Relaxed structures from a DFT study of a C dangling bond (backed by three Si, a C adatom over a second-layer C) near the interface of SiO2 on the polar faces of 4H-SiC

They can include metastable forms and reference structures, such as a clean host or a free molecule. Learned potentials proposed many of the starting structures, and made any amorphous part.

A periodic cell (C91H7O63Si120, net moment 1 μB), relaxed in HSE06:
281
Lattice="11.0972 0 0 -0.4268 11.089 0 -0.8096 0.6209 25.9901" pbc="T T T"
C 4.058 4.633 0.514
C 3.166 7.624 0.638
C 7.963 1.047 0.744
C 4.934 1.633 0.659
C 0.968 5.3 0.734
C 6.153 6.863 0.714
C 8.271 9.032 0.712
C 10.85 0.114 0.78
C 1.886 2.381 0.773
C 10.013 3.051 0.804
C 7.031 3.89 0.79
C 9.183 6.068 0.816
C 0.181 8.29 0.817
C 5.304 9.817 0.792
C 2.317 10.561 0.773
Si 3.627 2.897 1.243
Si 2.75 5.851 1.181
Si 5.734 5.129 1.303
Si 4.874 8.086 1.341
Si 7.033 10.327 1.282
Si 1.458 0.661 1.393
Si 6.596 2.176 1.363
Si 0.606 3.579 1.398
Si 8.736 4.32 1.401
Si -0.227 6.584 1.447
Si 7.852 7.322 1.357
Si 1.893 8.819 1.354
Si 9.979 9.5 1.387
Si 4.034 11.043 1.372
Si 9.632 1.365 1.511
C 2.749 5.842 3.132
C 6.593 2.151 3.246
C 3.62 2.897 3.17
C 5.726 5.111 3.203
C 7.874 7.319 3.24
C 4.876 8.072 3.224
C 1.904 8.804 3.241
C 7.033 10.312 3.2
C 4.034 11.035 3.249
C 1.468 0.667 3.271
C 9.601 1.387 3.344
C 0.618 3.608 3.273
C 8.734 4.357 3.272
C -0.222 6.571 3.299
C 9.998 9.52 3.268
Si 5.309 3.386 3.849
Si 2.341 4.125 3.828
Si 4.447 6.34 3.828
Si 6.591 8.571 3.84
Si 6.17 0.428 3.868
Si 3.184 1.178 3.862
Si 0.21 1.894 3.929
Si 8.297 2.633 3.897
Si 10.444 4.843 3.899
Si 7.436 5.594 3.859
Si 1.496 7.071 3.857
Si 9.58 7.803 3.894
Si 3.606 9.306 3.87
Si 0.617 10.025 3.886
Si 8.725 10.75 3.906
C 5.312 3.38 5.748
C 2.343 4.124 5.737
C 7.441 5.595 5.75
C 4.453 6.342 5.731
C 6.589 8.564 5.738
C 6.169 0.416 5.758
C 3.184 1.172 5.763
C 0.2 1.896 5.8
C 8.296 2.631 5.776
C 10.442 4.848 5.775
C 1.493 7.072 5.751
C 9.584 7.806 5.774
C 3.607 9.303 5.763
C 0.621 10.028 5.778
C 8.723 10.753 5.784
Si 1.482 0.667 6.405
Si 9.578 1.395 6.389
Si 6.584 2.137 6.381
Si 3.612 2.892 6.388
Si 0.639 3.627 6.384
Si 8.726 4.36 6.376
Si 5.729 5.11 6.363
Si 2.762 5.843 6.384
Si -0.217 6.577 6.373
Si 7.864 7.326 6.364
Si 4.884 8.066 6.372
Si 1.907 8.797 6.391
Si 10.01 9.53 6.401
Si 7.014 10.276 6.398
Si 4.036 11.025 6.392
C 5.726 5.111 8.245
C -0.213 6.581 8.249
C 7.862 7.332 8.239
C 1.479 0.67 8.293
C 9.576 1.392 8.26
C 6.58 2.127 8.262
C 3.613 2.885 8.285
C 0.644 3.628 8.261
C 8.73 4.357 8.253
C 2.759 5.841 8.28
C 4.886 8.064 8.265
C 1.907 8.797 8.279
C 10.011 9.535 8.283
C 7.013 10.28 8.287
C 4.034 11.021 8.287
Si 6.993 3.858 8.839
Si 9.162 6.114 8.828
Si 7.874 0.918 8.916
Si 4.881 1.651 8.94
Si 1.91 2.401 8.924
Si 10.039 3.107 8.853
Si 4.033 4.608 8.917
Si 1.053 5.346 8.911
Si 6.163 6.832 8.888
Si 3.188 7.566 8.916
Si 0.198 8.301 8.9
Si 8.296 9.046 8.902
Si 5.308 9.784 8.921
Si 2.332 10.522 8.915
Si -0.664 11.266 8.907
C 10.05 3.095 10.716
C 6.985 3.848 10.691
C 9.161 6.118 10.678
C 7.877 0.922 10.824
C 1.908 2.408 10.827
C 4.037 4.608 10.821
C 1.052 5.342 10.818
C 6.164 6.83 10.783
C 3.192 7.567 10.819
C 0.194 8.295 10.788
C 8.295 9.045 10.794
C 5.308 9.784 10.823
C 2.327 10.523 10.801
C -0.668 11.273 10.796
C 4.878 1.649 10.865
Si 8.731 4.355 11.105
Si 1.472 0.674 11.405
Si 6.603 2.161 11.448
Si 5.768 5.093 11.385
Si -0.256 6.561 11.394
Si 7.88 7.301 11.385
Si 1.897 8.799 11.416
Si 10.013 9.541 11.392
Si 7.018 10.279 11.437
Si 9.587 1.422 11.451
Si 3.6 2.9 11.499
Si 0.606 3.62 11.454
Si 2.764 5.843 11.452
Si 4.9 8.06 11.463
Si 4.02 10.997 11.479
C 8.739 4.335 12.841
C 1.475 0.676 13.26
C 5.812 5.08 13.262
C -0.283 6.532 13.292
C 7.899 7.271 13.277
C 1.877 8.795 13.289
C 10.016 9.554 13.259
C 7.018 10.279 13.324
C 9.584 1.444 13.423
C 6.615 2.171 13.376
C 0.569 3.622 13.403
C 2.784 5.858 13.355
C 4.918 8.054 13.402
C 4.017 10.977 13.399
C 3.583 2.92 13.459
Si 10.219 4.795 13.839
Si 7.618 5.451 13.786
Si 9.595 7.812 13.844
Si 8.348 2.85 13.867
Si 4.553 6.298 13.919
Si 1.423 7.072 13.892
Si 0.616 10.045 13.88
Si 8.729 10.768 13.924
Si 6.165 0.425 13.964
Si 3.159 1.145 13.959
Si 0.225 1.871 13.99
Si 5.348 3.413 13.959
Si 2.249 4.195 14.039
Si 6.662 8.527 13.957
Si 3.553 9.213 14.032
C 8.717 4.394 15.073
H 1.26 7.142 15.338
O 4.797 6.16 15.544
O 9.539 7.944 15.471
O 0.666 10.213 15.523
O 6.057 0.444 15.578
O 2.95 1.023 15.587
O 0.43 1.658 15.646
O 5.512 3.629 15.585
O 6.992 8.56 15.585
O 3.322 8.937 15.647
O 8.734 10.509 15.552
O 1.987 4.485 15.652
Si 8.487 9.001 16.122
Si 1.525 0.542 16.215
Si 5.188 4.914 16.516
Si 6.212 0.753 17.143
H 10.395 1.801 17.082
Si 2.397 5.134 17.089
O 2.44 6.749 17.08
Si 3.07 8.245 17.109
O 7.443 1.774 17.32
O 3.876 4.567 17.392
O 4.879 1.467 17.739
O 6.261 5.285 17.654
O 8.748 8.95 17.688
O 4.524 8.19 17.795
O 1.219 11.491 17.814
O 10.012 1.556 17.933
O 6.053 10.409 17.859
O 2.071 9.095 18.058
O 1.507 4.593 18.324
Si 8.603 2.168 18.372
O 8.705 3.783 18.509
Si 5.568 9.073 18.638
O 8.946 6.49 18.709
Si 8.383 7.993 18.933
Si 1.473 10.319 18.933
O 6.773 8.077 19.038
Si 4.547 2.223 19.138
Si 5.873 5.042 19.247
O 2.987 2.611 19.275
O 5.476 3.489 19.412
Si 8.69 5.079 19.473
Si 1.882 3.716 19.648
H 4.821 5.936 19.724
O 0.066 10.021 19.657
O 8.178 1.46 19.768
O 4.858 9.559 19.99
O 7.216 5.237 20.127
O 0.527 3.013 20.184
O 2.509 10.66 20.152
O 4.955 1.167 20.279
O 9.038 8.606 20.261
O 9.782 4.859 20.638
Si 4.055 10.77 20.665
Si 10.087 9.694 20.815
O 2.433 4.661 20.874
Si 8.673 1.17 21.27
Si -0.519 3.606 21.283
O 9.249 10.985 21.312
O 9.537 2.467 21.729
O 1.057 6.701 21.766
O -0.244 9.013 22.07
O 7.349 0.941 22.198
Si 1.653 5.247 22.174
O 4.517 10.688 22.217
O 0.41 4.221 22.482
Si 0.195 7.636 22.765
Si 5.626 11.533 23.06
O 9.975 6.791 23.225
O 2.533 5.493 23.512
O 5.226 1.571 23.842
O 8.832 4.463 24.131
O 1.145 7.924 24.05
O 4.12 3.701 24.244
O 9.756 2.033 24.339
O 5.072 5.996 24.327
O 3.932 8.187 24.288
O 6.673 8.25 24.305
O 6.168 10.656 24.291
O 2.629 1.583 24.385
O 2.38 10.119 24.353
O 8.712 10.378 24.361
O -0.001 11.253 24.355
Si 9.593 5.878 24.493
Si 3.677 5.175 24.616
Si 4.083 2.204 24.763
Si 5.314 7.517 24.837
Si 2.437 8.565 24.779
Si 7.312 9.678 24.847
Si 1.499 11.325 24.922
Si 9.631 11.631 24.908
Si 8.797 3.123 25.071
O -0.098 5.668 25.314
O 7.447 2.145 25.359
O 8.556 6.765 25.375
H 0.994 3.01 25.67
H 6.252 4.498 25.686
H -0.648 8.865 25.713
H 4.466 10.449 25.689

A periodic cell (C91H7O63Si120, charge -1), relaxed in HSE06:
281
Lattice="11.0972 0 0 -0.4268 11.089 0 -0.8096 0.6209 25.9901" pbc="T T T"
C 4.059 4.631 0.511
C 3.167 7.622 0.634
C 7.966 1.045 0.74
C 4.937 1.631 0.654
C 0.969 5.298 0.73
C 6.155 6.86 0.709
C 8.272 9.03 0.706
C 10.852 0.112 0.774
C 1.888 2.378 0.769
C 10.016 3.049 0.8
C 7.033 3.888 0.785
C 9.185 6.066 0.811
C 0.183 8.288 0.812
C 5.307 9.815 0.787
C 2.319 10.559 0.769
Si 3.629 2.894 1.242
Si 2.752 5.849 1.18
Si 5.736 5.126 1.301
Si 4.876 8.084 1.339
Si 7.035 10.325 1.28
Si 1.46 0.659 1.391
Si 6.599 2.173 1.36
Si 0.608 3.576 1.396
Si 8.738 4.318 1.399
Si -0.226 6.582 1.444
Si 7.853 7.32 1.355
Si 1.895 8.816 1.353
Si 9.981 9.498 1.384
Si 4.036 11.041 1.37
Si 9.635 1.363 1.508
C 2.752 5.84 3.127
C 6.596 2.148 3.241
C 3.622 2.895 3.165
C 5.728 5.109 3.197
C 7.876 7.317 3.234
C 4.878 8.07 3.219
C 1.906 8.802 3.236
C 7.035 10.31 3.194
C 4.037 11.033 3.245
C 1.47 0.665 3.266
C 9.604 1.385 3.338
C 0.621 3.605 3.268
C 8.737 4.354 3.266
C -0.22 6.569 3.293
C 10 9.518 3.262
Si 5.311 3.384 3.848
Si 2.344 4.122 3.827
Si 4.449 6.338 3.828
Si 6.592 8.569 3.839
Si 6.172 0.426 3.867
Si 3.187 1.175 3.862
Si 0.212 1.892 3.928
Si 8.3 2.63 3.896
Si 10.447 4.841 3.897
Si 7.438 5.592 3.858
Si 1.499 7.069 3.856
Si 9.582 7.801 3.892
Si 3.608 9.304 3.871
Si 0.619 10.022 3.886
Si 8.727 10.747 3.905
C 5.314 3.377 5.742
C 2.346 4.122 5.732
C 7.443 5.593 5.743
C 4.455 6.34 5.726
C 1.496 7.069 5.745
C 6.591 8.562 5.733
C 6.171 0.413 5.753
C 3.186 1.169 5.759
C 0.203 1.893 5.795
C 8.298 2.628 5.769
C 10.445 4.845 5.769
C 9.586 7.803 5.769
C 3.609 9.3 5.759
C 0.623 10.025 5.774
C 8.725 10.75 5.779
Si 1.484 0.664 6.407
Si 9.58 1.391 6.389
Si 6.587 2.133 6.381
Si 3.615 2.889 6.391
Si 0.643 3.626 6.384
Si 8.729 4.358 6.375
Si 5.731 5.108 6.363
Si 2.765 5.84 6.386
Si -0.214 6.574 6.373
Si 7.865 7.324 6.365
Si 4.886 8.063 6.375
Si 1.909 8.794 6.393
Si 10.012 9.527 6.403
Si 7.016 10.274 6.4
Si 4.039 11.023 6.395
C 8.733 4.355 8.244
C 5.728 5.11 8.238
C -0.208 6.579 8.241
C 7.862 7.331 8.232
C 1.482 0.667 8.289
C 9.578 1.387 8.253
C 6.583 2.122 8.255
C 3.616 2.883 8.281
C 0.648 3.626 8.253
C 2.762 5.838 8.277
C 4.889 8.061 8.263
C 1.909 8.794 8.276
C 10.013 9.532 8.279
C 7.016 10.277 8.284
C 4.037 11.018 8.284
Si 6.992 3.854 8.836
Si 9.165 6.114 8.825
Si 7.876 0.916 8.921
Si 4.885 1.65 8.944
Si 1.912 2.399 8.928
Si 10.044 3.102 8.85
Si 4.037 4.605 8.922
Si 1.054 5.343 8.915
Si 6.167 6.827 8.894
Si 3.191 7.562 8.919
Si 0.199 8.297 8.905
Si 8.298 9.042 8.908
Si 5.311 9.781 8.925
Si 2.334 10.52 8.918
Si -0.663 11.264 8.911
C 10.058 3.087 10.698
C 6.981 3.843 10.676
C 9.165 6.122 10.662
C 7.88 0.919 10.821
C 1.909 2.407 10.824
C 4.042 4.606 10.819
C 1.054 5.339 10.815
C 6.168 6.826 10.783
C 3.196 7.564 10.818
C 0.195 8.29 10.786
C 8.296 9.04 10.794
C 5.311 9.78 10.822
C 2.33 10.52 10.799
C -0.667 11.271 10.792
C 4.883 1.647 10.862
Si 8.734 4.352 11.078
Si 1.472 0.673 11.405
Si 5.779 5.087 11.4
Si -0.259 6.553 11.408
Si 7.885 7.289 11.401
Si 1.897 8.794 11.418
Si 10.015 9.538 11.396
Si 7.023 10.277 11.442
Si 9.587 1.426 11.463
Si 6.611 2.163 11.462
Si 3.603 2.897 11.501
Si 0.601 3.62 11.466
Si 2.767 5.838 11.455
Si 4.905 8.055 11.467
Si 4.025 10.996 11.48
C 8.742 4.334 12.79
C 1.478 0.672 13.257
C 5.824 5.075 13.267
C -0.285 6.522 13.294
C 7.903 7.259 13.283
C 1.88 8.79 13.288
C 10.018 9.552 13.258
C 7.021 10.277 13.325
C 9.585 1.448 13.415
C 6.624 2.173 13.377
C 0.565 3.623 13.398
C 2.787 5.854 13.353
C 4.922 8.049 13.403
C 4.021 10.974 13.397
C 3.585 2.916 13.454
Si 7.675 5.395 13.846
Si 9.597 7.801 13.844
Si 8.372 2.915 13.911
Si 10.155 4.769 13.89
Si 4.565 6.285 13.918
Si 1.415 7.061 13.886
Si 0.616 10.041 13.875
Si 8.734 10.778 13.92
Si 6.173 0.435 13.96
Si 3.162 1.143 13.954
Si 0.221 1.876 13.979
Si 5.358 3.411 13.958
Si 2.242 4.188 14.03
Si 6.674 8.516 13.955
Si 3.557 9.209 14.027
C 8.733 4.374 15.268
H 1.267 7.139 15.334
O 4.796 6.158 15.549
O 9.55 7.956 15.472
O 0.668 10.212 15.52
O 6.046 0.447 15.578
O 2.953 1.018 15.584
O 0.435 1.661 15.636
O 5.49 3.618 15.591
O 2.002 4.478 15.649
O 6.993 8.565 15.587
O 3.324 8.939 15.646
O 8.735 10.515 15.55
Si 8.49 9.004 16.115
Si 1.521 0.546 16.203
Si 5.197 4.91 16.516
H 10.374 1.89 17.042
Si 6.194 0.765 17.139
Si 2.403 5.132 17.079
O 2.438 6.749 17.082
Si 3.066 8.243 17.101
O 7.418 1.782 17.338
O 3.879 4.57 17.399
O 4.861 1.481 17.742
O 6.245 5.295 17.676
O 8.742 8.958 17.687
O 4.515 8.19 17.8
O 1.217 11.494 17.807
O 10.012 1.613 17.893
O 6.026 10.421 17.862
O 2.069 9.095 18.057
O 1.51 4.601 18.322
Si 8.595 2.185 18.361
O 8.666 3.778 18.607
Si 5.556 9.081 18.634
O 8.934 6.507 18.746
Si 8.373 8.01 18.934
Si 1.47 10.324 18.921
O 6.764 8.096 19.044
Si 4.534 2.234 19.14
O 2.969 2.607 19.288
Si 5.848 5.057 19.259
O 5.455 3.502 19.44
Si 8.657 5.102 19.509
Si 1.869 3.723 19.642
O 8.206 1.414 19.747
H 4.787 5.943 19.734
O 0.065 10.028 19.654
O 4.846 9.559 19.993
O 2.5 10.666 20.149
O 0.501 3.043 20.18
O 7.18 5.276 20.157
O 4.947 1.173 20.28
O 9.02 8.639 20.263
O 9.755 4.9 20.682
Si 4.047 10.776 20.658
Si 10.088 9.707 20.813
O 2.426 4.657 20.878
Si 8.679 1.171 21.257
Si -0.543 3.629 21.283
O 9.275 11.001 21.342
O 9.515 2.485 21.723
O 1.059 6.699 21.768
O -0.241 9.012 22.064
O 7.349 0.939 22.186
Si 1.647 5.242 22.175
O 4.508 10.695 22.214
O 0.4 4.224 22.488
Si 0.195 7.638 22.759
Si 5.627 11.534 23.047
O 9.975 6.796 23.225
O 2.528 5.488 23.515
O 5.233 1.571 23.84
O 1.144 7.925 24.048
O 8.834 4.462 24.128
O 4.123 3.699 24.241
O 9.76 2.032 24.334
O 5.071 5.995 24.322
O 3.932 8.185 24.284
O 6.672 8.248 24.302
O 6.171 10.653 24.279
O 2.634 1.581 24.381
O 2.382 10.117 24.351
O 8.714 10.376 24.358
O 0.003 11.252 24.351
Si 9.595 5.877 24.489
Si 3.676 5.172 24.614
Si 4.088 2.201 24.759
Si 5.314 7.515 24.834
Si 2.437 8.563 24.776
Si 7.312 9.678 24.841
Si 1.502 11.324 24.919
Si 9.634 11.63 24.903
Si 8.8 3.121 25.067
O -0.096 5.667 25.309
O 7.451 2.143 25.355
O 8.556 6.763 25.37
H 0.996 3.008 25.665
H 6.253 4.496 25.682
H -0.645 8.863 25.708
H 4.469 10.448 25.684
